Relaxed surfaces of Mo2Ga2C (P63/mmc)

Miller indices refer to the conventional cell with roughly a = 3.1 Å, c = 18.1 Å. A slab's termination, or an adsorbate's site, needn't be the most stable one. Unless it was free, the lattice is the bulk crystal's, which may come from another functional.

A (0001) slab (2 C, 4 Ga and 4 Mo atoms), relaxed in r2SCAN:
10
Lattice="3.0484 0 0 -1.5242 2.64 0 0 0 30.0864" pbc="T T F"
Ga 1.524 0.88 7.256
Mo 0 1.76 9.384
C 0 0 10.558
Mo 1.524 0.88 11.726
Ga 0 1.76 13.816
Ga 0 1.76 16.27
Mo 1.524 0.88 18.361
C 0 0 19.529
Mo 0 1.76 20.702
Ga 1.524 0.88 22.83

A (10-10) slab (8 C, 16 Ga and 16 Mo atoms), relaxed in r2SCAN:
40
Lattice="3.0484 0 0 0 17.9599 0 0 0 26.0198" pbc="T T F"
Ga 1.524 12.21 7.417
Ga 1.524 14.73 7.417
Mo 0 10.24 8.421
Mo 0 16.7 8.421
C 1.524 0.053 8.927
C 1.524 8.927 8.927
Mo 0 1.08 9.921
Mo 0 7.9 9.921
Ga 0 12.258 10.051
Ga 0 14.682 10.051
Ga 1.524 3.239 10.601
Ga 1.524 5.741 10.601
Mo 1.524 10.123 10.842
Mo 1.524 16.816 10.842
C 0 0.052 11.694
C 0 8.928 11.694
Mo 1.524 1.19 12.622
Mo 1.524 7.79 12.622
Ga 1.524 12.259 12.637
Ga 1.524 14.681 12.637
Ga 0 3.279 13.383
Ga 0 5.701 13.383
Mo 0 10.17 13.397
Mo 0 16.77 13.397
C 1.524 9.032 14.326
C 1.524 17.908 14.326
Mo 0 1.143 15.177
Mo 0 7.837 15.177
Ga 0 12.219 15.418
Ga 0 14.721 15.418
Ga 1.524 3.278 15.969
Ga 1.524 5.702 15.969
Mo 1.524 10.06 16.099
Mo 1.524 16.88 16.099
C 0 9.033 17.093
C 0 17.907 17.093
Mo 1.524 1.26 17.598
Mo 1.524 7.72 17.598
Ga 0 3.23 18.603
Ga 0 5.75 18.603

A (10-11) slab (8 C, 16 Ga and 16 Mo atoms), relaxed in r2SCAN with the first 18 atoms held:
40
Lattice="3.0484 0 0 1.5242 18.1529 0 0 0 26.0291" pbc="T T F"
Ga 3.048 4.632 10.903
C 3.048 17.001 10.943
Ga 1.524 11.217 10.982
Ga 1.524 13.645 11.339
Mo 3.048 9.018 11.548
Mo 1.524 18.031 11.983
C 1.524 7.733 12.249
Mo 3.048 15.587 12.514
Mo 3.048 6.447 12.949
Ga 1.524 1.821 13.159
Ga 1.524 4.248 13.515
Ga 3.048 10.833 13.594
C 1.524 16.617 13.555
Ga 3.048 13.261 13.951
Mo 1.524 8.634 14.16
Mo 3.048 17.647 14.595
C 3.048 7.349 14.861
Mo 1.524 15.204 15.126
Mo 3.048 16.276 7.527
C 1.524 17.435 8.222
Ga 3.048 11.479 8.424
Ga 3.048 13.959 8.659
Mo 1.524 9.408 9.147
Mo 1.524 0.173 9.361
C 3.048 8.042 9.498
Mo 1.524 15.957 9.916
Ga 3.048 2.183 10.398
Mo 1.524 6.903 10.359
Mo 1.524 6.062 15.528
Ga 3.048 1.455 15.727
Ga 3.048 3.848 16.045
Ga 1.524 12.809 16.176
C 3.048 16.162 16.249
Ga 1.524 10.32 16.445
Mo 3.048 8.119 16.789
Mo 1.524 17.349 16.982
C 1.524 6.95 17.609
Mo 3.048 5.591 17.941
Ga 1.524 0.991 18.277
Ga 1.524 3.492 18.649

A (20-21) slab (16 C, 32 Ga and 32 Mo atoms), relaxed in r2SCAN with the first 36 atoms held:
80
Lattice="3.0484 0 0 1.5242 36.0167 0 0 0 26.9326" pbc="T T F"
Mo 1.524 34.334 11.239
Ga 1.524 11.759 11.345
Ga 1.524 14.206 11.525
C 3.048 26.48 11.544
Ga 3.048 2.738 11.564
Ga 3.048 5.185 11.744
Mo 1.524 18.627 11.85
Mo 3.048 9.607 12.069
C 3.048 35.436 12.203
Mo 1.524 25.249 12.336
Mo 3.048 16.229 12.556
Ga 1.524 29.67 12.661
Ga 1.524 32.117 12.841
C 1.524 8.375 12.861
Ga 3.048 20.65 12.881
Ga 3.048 23.097 13.061
Mo 3.048 0.522 13.166
Mo 3.048 27.518 13.385
C 1.524 17.331 13.519
Mo 3.048 7.144 13.653
Mo 3.048 34.14 13.872
Ga 3.048 11.565 13.978
Ga 1.524 2.545 14.197
Ga 3.048 14.012 14.158
C 1.524 26.287 14.177
Ga 1.524 4.992 14.377
Mo 3.048 18.434 14.482
Mo 1.524 9.413 14.702
C 1.524 35.243 14.836
Mo 3.048 25.055 14.969
Mo 1.524 16.035 15.189
Ga 3.048 29.477 15.294
C 3.048 8.182 15.494
Ga 1.524 20.457 15.514
Ga 3.048 31.924 15.474
Ga 1.524 22.903 15.693
Mo 3.048 16.553 7.531
Ga 1.524 30.031 7.476
Ga 1.524 32.562 7.655
C 1.524 17.761 8.134
Mo 3.048 27.988 8.35
Ga 3.048 11.832 8.774
Ga 3.048 14.323 8.83
C 1.524 26.65 8.774
Mo 3.048 34.458 8.818
Mo 3.048 18.733 9.204
C 1.524 35.724 9.443
Mo 1.524 9.819 9.646
Mo 3.048 25.554 9.692
Mo 1.524 16.409 9.933
C 3.048 8.482 10.098
Ga 1.524 20.826 10.08
Ga 3.048 29.885 10.097
Ga 1.524 23.337 10.223
Ga 3.048 32.296 10.245
Mo 1.524 0.636 10.53
Mo 1.524 27.712 10.783
C 3.048 17.531 10.872
Mo 1.524 7.406 11.037
Mo 1.524 0.315 15.776
Mo 1.524 27.238 16.015
C 3.048 17.072 16.243
Mo 1.524 6.944 16.255
Ga 1.524 13.72 16.408
Mo 1.524 34.018 16.502
Ga 3.048 2.354 16.782
Ga 3.048 4.767 16.93
Ga 1.524 11.257 16.86
Mo 1.524 18.301 16.901
C 3.048 26.163 16.955
Mo 3.048 9.085 17.362
Mo 1.524 24.824 17.401
C 3.048 34.95 17.584
Ga 3.048 20.21 18.06
Mo 3.048 0.197 18.21
C 1.524 7.976 18.266
Ga 3.048 22.754 18.255
Mo 3.048 6.644 18.692
Ga 1.524 2.082 19.38
Ga 1.524 4.607 19.563
